Relaxed structures: Im-3m Mo(100) on Fm-3m NaCl(100)

8 cells of Mo(100) on 5 of NaCl(100), with [011] along [01-3]; the film is strained by −1.4% and −1.4% in the plane and +1.0% along its normal. The learned potential PET-MAD placed the film on the substrate, for up to three pairs of terminations. DFT then relaxed up to 6 Å on each side of the interface, with the rest of the substrate held and the rest of the film rigid, and the same atoms of each slab alone.

The interface (Cl35Mo64Na35), relaxed in r2SCAN+rVV10:
134
Lattice="3.9255 7.8509 0 -7.8509 3.9255 0 0 0 44.8" pbc="T T F"
Cl -1.96 1.96 7.299
Cl -5.885 5.886 7.299
Cl -1.96 5.886 7.299
Cl 1.966 5.886 7.299
Cl -1.96 9.811 7.299
Na -7.848 3.925 7.405
Na -3.922 3.925 7.405
Na 0.003 3.924 7.405
Na -3.922 7.85 7.405
Na 0.003 7.85 7.405
Na -1.952 1.968 10.113
Cl -7.848 3.925 10.144
Cl -3.923 3.925 10.144
Cl 0.002 3.925 10.144
Na -5.877 5.893 10.113
Na -1.952 5.893 10.113
Na 1.974 5.893 10.113
Cl -3.923 7.85 10.144
Cl 0.003 7.85 10.144
Na -1.952 9.819 10.113
Na 0 0 12.911
Cl -1.963 1.963 12.911
Na -3.926 3.925 12.911
Na 0 3.925 12.911
Cl -5.888 5.888 12.911
Cl -1.963 5.888 12.911
Cl 1.963 5.888 12.911
Na -3.925 7.851 12.911
Na 0 7.851 12.911
Cl -1.963 9.814 12.911
Cl 0 0 15.687
Na -1.963 1.963 15.687
Cl -3.926 3.925 15.687
Cl 0 3.925 15.687
Na -5.888 5.888 15.687
Na -1.963 5.888 15.687
Na 1.963 5.888 15.687
Cl -3.925 7.851 15.687
Cl 0 7.851 15.687
Na -1.963 9.814 15.687
Na 0 0 18.462
Cl -1.963 1.963 18.462
Na -3.926 3.925 18.462
Na 0 3.925 18.462
Cl -5.888 5.888 18.462
Cl -1.963 5.888 18.462
Cl 1.963 5.888 18.462
Na -3.925 7.851 18.462
Na 0 7.851 18.462
Cl -1.963 9.814 18.462
Cl 0.001 0 21.21
Cl -3.895 3.918 21.223
Na -5.869 5.903 21.236
Na 1.943 5.874 21.236
Cl -0.031 7.86 21.222
Na -1.955 1.932 21.259
Cl -0.026 3.91 21.272
Na -1.963 5.888 21.286
Cl -3.899 7.868 21.273
Na -1.97 9.845 21.261
Na -3.787 3.979 23.936
Na -0.136 7.8 23.933
Na 0.001 0 23.958
Cl -5.76 5.897 23.969
Cl 1.832 5.879 23.968
Cl -1.948 1.791 24.086
Na 0.106 3.782 24.101
Na -4.035 7.995 24.102
Cl -1.973 9.989 24.094
Cl -1.965 5.891 24.241
Mo -0.678 1.568 26.676
Mo -1.469 4.521 26.708
Mo 1.462 5.509 26.678
Mo -5.4 6.262 26.678
Mo -2.465 7.245 26.707
Mo -3.26 10.199 26.677
Mo -4.608 3.268 26.755
Mo 0.673 8.499 26.757
Mo 0.5 3.452 28.065
Mo -6.402 4.419 28.125
Mo -3.464 5.4 28.119
Mo -0.471 6.37 28.12
Mo 2.469 7.351 28.126
Mo -4.434 8.318 28.065
Mo -2.449 2.496 28.186
Mo -1.486 9.275 28.186
Mo -0.482 1.481 29.775
Mo -4.434 3.441 29.79
Mo -1.464 4.423 29.786
Mo 1.476 5.386 29.768
Mo -5.411 6.383 29.767
Mo -2.471 7.347 29.786
Mo 0.498 8.329 29.791
Mo -3.453 10.289 29.775
Mo -2.455 2.454 31.311
Mo 0.489 3.434 31.288
Mo -6.386 4.412 31.299
Mo -3.445 5.392 31.303
Mo -0.49 6.377 31.303
Mo 2.451 7.358 31.299
Mo -4.423 8.336 31.288
Mo -1.48 9.316 31.311
Mo -0.495 1.469 32.93
Mo -4.421 3.431 32.93
Mo -1.477 4.413 32.93
Mo 1.468 5.394 32.93
Mo -5.402 6.375 32.93
Mo -2.458 7.357 32.93
Mo 0.486 8.338 32.93
Mo -3.439 10.301 32.93
Mo -2.457 2.452 34.483
Mo 0.488 3.433 34.483
Mo -6.382 4.415 34.483
Mo -3.438 5.396 34.483
Mo -0.494 6.377 34.483
Mo 2.45 7.359 34.483
Mo -4.419 8.34 34.483
Mo -1.475 9.321 34.483
Mo -0.492 1.47 36.157
Mo -4.417 3.432 36.157
Mo -1.473 4.414 36.157
Mo 1.471 5.395 36.157
Mo -5.399 6.376 36.157
Mo -2.455 7.358 36.157
Mo 0.49 8.339 36.157
Mo -3.436 10.302 36.157
Mo -2.449 2.452 37.546
Mo 0.495 3.433 37.546
Mo -6.375 4.415 37.546
Mo -3.431 5.396 37.546
Mo -0.486 6.377 37.546
Mo 2.458 7.359 37.546
Mo -4.412 8.34 37.546
Mo -1.468 9.321 37.546

The strained slab of Im-3m Mo(100) alone (Mo64), relaxed in r2SCAN+rVV10:
64
Lattice="3.9255 7.8509 0 -7.8509 3.9255 0 0 0 24" pbc="T T F"
Mo -0.618 1.22 6.572
Mo -4.544 3.184 6.57
Mo -1.497 4.394 6.65
Mo 1.477 5.409 6.649
Mo -5.417 6.353 6.65
Mo -2.448 7.375 6.65
Mo 0.599 8.585 6.571
Mo -3.32 10.544 6.571
Mo 0.491 3.448 7.994
Mo -3.434 5.411 7.996
Mo -0.507 6.356 7.995
Mo -4.433 8.319 7.995
Mo -2.443 2.484 8.072
Mo -6.37 4.447 8.073
Mo 2.427 7.319 8.071
Mo -1.498 9.283 8.073
Mo -0.494 1.478 9.673
Mo -4.419 3.44 9.673
Mo -1.474 4.422 9.697
Mo 1.458 5.381 9.697
Mo -5.4 6.385 9.697
Mo -2.467 7.344 9.697
Mo 0.477 8.326 9.673
Mo -3.449 10.289 9.673
Mo -2.461 2.451 11.217
Mo 0.481 3.428 11.208
Mo -6.386 4.413 11.217
Mo -3.444 5.391 11.208
Mo -0.498 6.376 11.208
Mo 2.444 7.353 11.217
Mo -4.423 8.339 11.208
Mo -1.481 9.316 11.217
Mo -0.499 1.467 12.832
Mo -4.425 3.43 12.832
Mo -1.48 4.411 12.832
Mo 1.464 5.392 12.832
Mo -5.406 6.374 12.832
Mo -2.462 7.355 12.832
Mo 0.482 8.337 12.832
Mo -3.443 10.299 12.832
Mo -2.461 2.45 14.386
Mo 0.484 3.432 14.386
Mo -6.386 4.413 14.386
Mo -3.442 5.394 14.386
Mo -0.498 6.376 14.386
Mo 2.446 7.357 14.386
Mo -4.423 8.338 14.386
Mo -1.479 9.32 14.386
Mo -0.496 1.468 16.059
Mo -4.421 3.431 16.059
Mo -1.477 4.412 16.059
Mo 1.467 5.393 16.059
Mo -5.403 6.375 16.059
Mo -2.458 7.356 16.059
Mo 0.486 8.338 16.059
Mo -3.44 10.3 16.059
Mo -2.453 2.45 17.449
Mo 0.491 3.432 17.449
Mo -6.378 4.413 17.449
Mo -3.434 5.394 17.449
Mo -0.49 6.376 17.449
Mo 2.454 7.357 17.449
Mo -4.416 8.338 17.449
Mo -1.472 9.32 17.449
